Relaxed surfaces of TiV2MoO10 (Pc)

Miller indices refer to the conventional cell with roughly a = 5.4 Å, b = 11.6 Å, c = 8.6 Å, beta = 128.3°. A slab's termination, or an adsorbate's site, needn't be the most stable one. Unless it was free, the lattice is the bulk crystal's, which may come from another functional.

A (010) slab (2 Mo, 20 O, 2 Ti and 4 V atoms), relaxed in r2SCAN+rVV10:
28
Lattice="5.3669 0 0 0.0313 6.7464 0 0 0 27.4699" pbc="T T F"
O 0.252 5.541 7.556
V 5.258 5.153 9.035
O 3.692 4.351 9.085
O 1.113 4.126 9.71
O 5.268 6.627 10.06
Ti 2.708 3.492 10.36
O 4.307 2.302 10.641
O 1.661 1.829 10.725
Mo 0.119 1.195 11.326
O 2.929 4.396 11.892
O 3.842 0.226 12.33
O 1.185 6.51 12.446
V 2.708 5.897 12.794
O 0.189 2.183 12.985
O 2.888 5.557 14.485
V 5.376 2.524 14.676
O 3.853 3.137 15.024
O 1.174 3.6 15.14
O 0.23 1.023 15.578
Mo 2.818 4.568 16.144
O 4.36 5.202 16.745
O 1.64 5.675 16.829
Ti 0.008 0.119 17.11
O 2.569 3.254 17.41
O 3.781 0.753 17.76
O 0.993 0.978 18.385
V 2.559 1.779 18.435
O 2.92 2.168 19.914

A (010) slab with H added as an adsorbate (1 H, 2 Mo, 20 O, 2 Ti and 4 V atoms, net moment 1 μB), relaxed in r2SCAN+rVV10 with the first 21 atoms held:
29
Lattice="5.3669 0 0 0.0313 6.7464 0 0 0 27.4699" pbc="T T F"
O 0.252 5.541 6.306
O 3.692 4.351 7.835
V 5.258 5.153 7.785
O 1.113 4.126 8.46
O 5.268 6.627 8.81
Ti 2.708 3.492 9.11
O 4.307 2.302 9.391
O 1.661 1.829 9.475
Mo 0.119 1.195 10.076
O 2.929 4.396 10.642
O 3.842 0.226 11.08
O 1.185 6.51 11.196
V 2.708 5.897 11.544
O 0.189 2.183 11.735
O 2.888 5.557 13.235
V 5.376 2.524 13.426
O 3.853 3.137 13.774
O 1.174 3.6 13.89
O 0.23 1.023 14.328
Mo 2.818 4.568 14.894
O 4.36 5.202 15.495
Ti 5.24 0.215 15.877
O 1.511 5.638 15.926
O 2.445 3.341 16.313
O 3.607 0.802 16.394
H 1.433 5.131 16.752
O 0.818 1.094 17.162
V 2.432 1.831 17.204
O 2.878 2.103 18.691

A (010) slab (2 Mo, 20 O, 2 Ti and 4 V atoms), relaxed in HSE06+D4 with the first 21 atoms held:
28
Lattice="5.3669 0 0 0.0313 6.7464 0 0 0 27.4699" pbc="T T F"
O 0.252 5.541 6.306
O 3.692 4.351 7.835
V 5.258 5.153 7.785
O 1.113 4.126 8.46
O 5.268 6.627 8.81
Ti 2.708 3.492 9.11
O 4.307 2.302 9.391
O 1.661 1.829 9.475
Mo 0.119 1.195 10.076
O 2.929 4.396 10.642
O 3.842 0.226 11.08
O 1.185 6.51 11.196
V 2.708 5.897 11.544
O 0.189 2.183 11.735
O 2.888 5.557 13.235
V 5.376 2.524 13.426
O 3.853 3.137 13.774
O 1.174 3.6 13.89
O 0.23 1.023 14.328
Mo 2.818 4.568 14.894
O 4.36 5.202 15.495
O 1.644 5.653 15.559
Ti 0.009 0.115 15.842
O 2.583 3.252 16.135
O 3.816 0.77 16.521
O 1.034 0.957 17.082
V 2.573 1.779 17.158
O 2.893 2.174 18.628
